Relaxed surfaces of KLaTe2 (R-3m)

Miller indices refer to the conventional cell with roughly a = 4.7 Å, c = 24.4 Å. A slab's termination, or an adsorbate's site, needn't be the most stable one. Unless it was free, the lattice is the bulk crystal's, which may come from another functional.

A (10-14) slab (5 K, 5 La and 10 Te atoms), relaxed in r2SCAN+rVV10:
20
Lattice="4.6856 0 0 0 9.7185 0 0 0 29.3871" pbc="T T F"
Te 0 5.593 7.763
K 2.343 2.937 7.859
Te 0 0.23 8.061
La 2.343 7.687 8.148
La 0 0.383 11.299
K 0 5.194 11.296
Te 2.343 7.836 11.272
Te 2.343 2.592 11.44
Te 0 0.368 14.549
La 2.343 2.6 14.694
K 2.343 7.459 14.694
Te 0 4.832 14.838
Te 2.343 2.608 17.948
K 0 0.006 18.091
La 0 4.818 18.089
Te 2.343 7.083 18.115
La 2.343 7.232 21.239
Te 0 4.971 21.326
K 2.343 2.263 21.528
Te 0 9.326 21.624

A (10-17) slab (12 K, 12 La and 24 Te atoms), relaxed in r2SCAN+rVV10:
48
Lattice="9.3713 0 0 -2.3428 12.4429 0 0 0 31.4369" pbc="T T F"
K 7.027 12.082 7.884
Te -0.003 9.803 8.674
Te 4.69 9.799 8.673
La 2.34 7.704 9.352
La 7.032 7.685 9.401
Te 0.01 5.55 9.541
Te 4.676 5.578 9.563
K 2.378 3.169 10.475
K 6.992 3.169 10.464
Te -0.001 0.644 11.202
Te 4.686 0.629 11.264
La 0.019 10.901 11.706
La 4.666 10.898 11.703
Te 2.341 8.703 12.314
Te 7.03 8.724 12.343
K 0 6.166 13.084
K 4.686 6.174 13.095
Te 2.343 3.695 13.947
Te 7.029 3.692 13.933
La -0.002 1.508 14.38
La 4.688 1.495 14.383
Te -0.01 11.76 14.842
Te 4.696 11.757 14.84
K 2.341 9.264 15.708
K 7.03 9.262 15.729
Te 0.01 6.767 16.594
Te 4.675 6.77 16.596
La 2.345 4.576 17.057
La 7.027 4.589 17.054
Te 0 2.389 17.489
Te 4.685 2.392 17.504
K 4.685 12.352 18.342
K 0 12.361 18.353
Te 2.341 9.803 19.094
Te 7.03 9.824 19.123
La -0.019 7.626 19.731
La 4.705 7.629 19.733
Te 2.344 5.44 20.235
Te 7.028 5.455 20.173
K -0.035 2.915 20.962
K 4.722 2.915 20.972
Te 2.333 0.534 21.896
Te 7.038 0.506 21.874
La 2.339 10.842 22.036
La 7.032 10.823 22.085
Te 0.003 8.724 22.763
Te 4.681 8.728 22.764
K 2.344 6.445 23.553

A (0001) slab (4 K, 4 La and 8 Te atoms), relaxed in r2SCAN+rVV10:
16
Lattice="4.6856 0 0 0 8.1157 0 0 0 31.7864" pbc="T T F"
K 0 0.016 8.188
Te 0 2.727 10.074
Te 2.343 6.736 10.055
La 2.343 1.377 11.855
La 0 5.384 11.855
Te 2.343 4.069 13.649
Te 0 8.102 13.628
K 0 2.688 15.895
K 2.343 6.78 15.891
Te 0 5.399 18.138
Te 2.343 1.366 18.158
La 2.343 4.084 19.931
La 0 8.092 19.931
Te 0 2.732 21.731
Te 2.343 6.741 21.713
K 2.343 1.337 23.598

A (10-11) slab (8 K, 8 La and 16 Te atoms), relaxed in r2SCAN+rVV10:
32
Lattice="8.5144 0 0 2.5786 9.0095 0 0 0 31.6484" pbc="T T F"
K 2.819 8.97 7.891
Te 3.133 1.519 8.688
Te 4.361 6.081 8.726
La 5.309 3.375 9.948
La 6.644 7.822 9.977
Te 6.76 0.523 10.772
Te 7.983 5 10.833
K 1.257 2.115 11.694
K 2.504 6.553 11.706
Te 4.232 3.651 12.868
Te 5.524 8.178 12.87
La 5.577 0.84 13.816
La 6.849 5.35 13.824
Te 9.39 7.06 14.847
Te 8.09 2.557 14.868
K 2.579 4.133 15.825
K 3.867 8.643 15.823
Te 4.292 1.209 16.78
Te 5.571 5.716 16.801
La 6.805 2.926 17.832
La 8.112 7.426 17.825
Te 8.15 0.115 18.78
Te 9.437 4.599 18.779
K 3.943 6.223 19.942
K 2.611 1.651 19.954
Te 6.978 7.776 20.816
Te 5.622 3.244 20.877
La 7.073 0.391 21.7
La 8.317 4.954 21.672
Te 2.085 6.695 22.922
Te 0.735 2.248 22.96
K 3.627 3.806 23.757
